Relaxed structures from a DFT study of the aqueous cleavage of the Si-Ge bond of Si(GeH3)(OH)2-GeH3 (a cluster model of SiGe) by HF with acetic acid; 3 further explicit waters, its parts already together

They can include metastable forms and fragments. Learned potentials proposed many of the starting structures.

The reactants' complex (2 C, 1 F, 2 Ge, 19 H, 7 O and 1 Si atoms, singlet), relaxed in B3LYP-D4 in a continuum of water:
32
pbc="F F F"
O -1.983 -0.393 1.358
Si -1.634 1.004 0.55
O 0.017 1.252 0.527
Ge -2.447 0.919 -1.709
Ge -2.563 2.803 1.821
F -0.232 -2.251 0.854
C 0.98 -1.101 -3.578
C 0.858 -1.119 -2.085
O 0.193 -2.138 -1.603
O 1.329 -0.224 -1.368
O 1.727 -1.624 2.181
O 3.416 -1.159 0.284
O 1.272 0.797 2.919
H -1.379 -1.164 1.178
H 0.536 0.703 -0.11
H -2.115 -0.42 -2.4
H -1.848 2.057 -2.565
H -3.984 1.083 -1.731
H -1.876 2.909 3.2
H -2.379 4.147 1.086
H -4.073 2.59 2.053
H 0.808 1.08 2.092
H 0.055 -0.653 -3.98
H 1.832 -0.482 -3.885
H 1.065 -2.119 -3.981
H 0.07 -2.117 -0.585
H 2.458 -1.473 1.482
H 0.881 -1.912 1.641
H 4.067 -0.475 0.506
H 2.795 -0.735 -0.346
H 0.623 0.909 3.631
H 1.531 -0.693 2.563

The products' complex (2 C, 1 F, 2 Ge, 19 H, 7 O and 1 Si atoms, singlet), relaxed in B3LYP-D4 in a continuum of water:
32
pbc="F F F"
O -0.078 0.644 -2.042
Si -1.266 1.239 -1.096
O -0.807 1.061 0.464
Ge -3.423 0.345 -1.558
Ge 2.659 2.864 -1.188
F -1.315 2.827 -1.435
C 3.423 -1.297 0.804
C 2.086 -0.786 0.367
O 1.571 -1.083 -0.717
O 1.512 0.03 1.224
O -2.468 0.218 2.256
O -0.828 -2.657 -0.399
O -1.513 -2.302 2.232
H 3.819 3.83 -0.879
H -1.476 0.79 1.18
H -3.795 0.6 -3.031
H -4.487 0.995 -0.654
H -3.423 -1.174 -1.305
H 2.008 3.266 -2.522
H 1.618 2.946 -0.061
H 3.207 1.432 -1.29
H 0.635 0.393 0.889
H 3.71 -2.175 0.214
H 3.42 -1.526 1.878
H 4.16 -0.494 0.634
H -2.145 -3.002 2.457
H -2.314 0.604 3.132
H -2.169 -0.729 2.324
H -0.045 -2.104 -0.592
H 0.537 -0.004 -1.617
H -1.536 -2.292 -0.953
H -1.278 -2.46 1.283

An intermediate (2 C, 1 F, 2 Ge, 19 H, 7 O and 1 Si atoms, singlet), relaxed in B3LYP-D4 in a continuum of water:
32
pbc="F F F"
O 0.682 2.546 -1.167
Si 0.399 0.856 -1.56
O -1.004 0.734 -0.598
Ge 0.101 1.157 -3.921
Ge 2.432 0.123 -0.527
F 0.149 -0.998 -1.973
C -0.957 -3.818 1.629
C -0.882 -2.722 0.611
O -0.14 -2.998 -0.438
O -1.451 -1.634 0.744
O -1.252 1.98 1.595
O 0.991 3.2 1.415
O -1.517 -0.127 3.057
H 0.068 3.184 -1.563
H -1.238 -0.182 -0.321
H -1.156 0.43 -4.458
H -0.026 2.642 -4.352
H 1.3 0.58 -4.715
H 3.272 1.247 0.133
H 2.132 -0.913 0.586
H 3.37 -0.593 -1.529
H -1.189 1.523 0.664
H 0.008 -3.858 2.162
H -1.761 -3.622 2.348
H -1.102 -4.79 1.135
H -0.053 -2.197 -1.05
H 1.756 2.721 1.772
H -1.306 1.206 2.261
H -0.351 2.462 1.691
H 0.993 3.006 0.435
H -0.749 -0.354 3.606
H -1.521 -0.791 2.328

An intermediate (2 C, 1 F, 2 Ge, 19 H, 7 O and 1 Si atoms, singlet), relaxed in B3LYP-D4 in a continuum of water:
32
pbc="F F F"
O -0.202 -1.268 -1.139
Si 0.821 -2.448 -0.632
O 2.314 -1.85 -0.354
Ge -0.105 -3.809 1.088
Ge -2.699 -0.322 0.696
F 1.066 -3.411 -1.918
C 0.388 2.088 1.283
C 1.128 0.79 1.345
O 0.539 -0.248 1.915
O 2.249 0.62 0.862
O 0.219 0.976 -2.379
O -1.824 2.388 -1.699
O 2.425 1.959 -1.551
H -1.054 -1.078 -0.607
H 2.4 -1.007 0.152
H 0.906 -4.909 1.469
H -0.44 -2.984 2.34
H -1.392 -4.482 0.573
H -3.183 1.18 0.394
H -2.082 0.061 2.136
H -4.099 -0.804 1.278
H 1.109 1.389 -2.056
H -0.362 2.007 0.48
H 1.078 2.906 1.047
H -0.148 2.281 2.222
H -0.412 -0.081 2.124
H 0.1 0.084 -1.913
H -0.565 1.572 -2.09
H -1.595 3.265 -1.351
H -2.294 1.94 -0.965
H 3.173 1.648 -2.085
H 2.542 1.546 -0.665
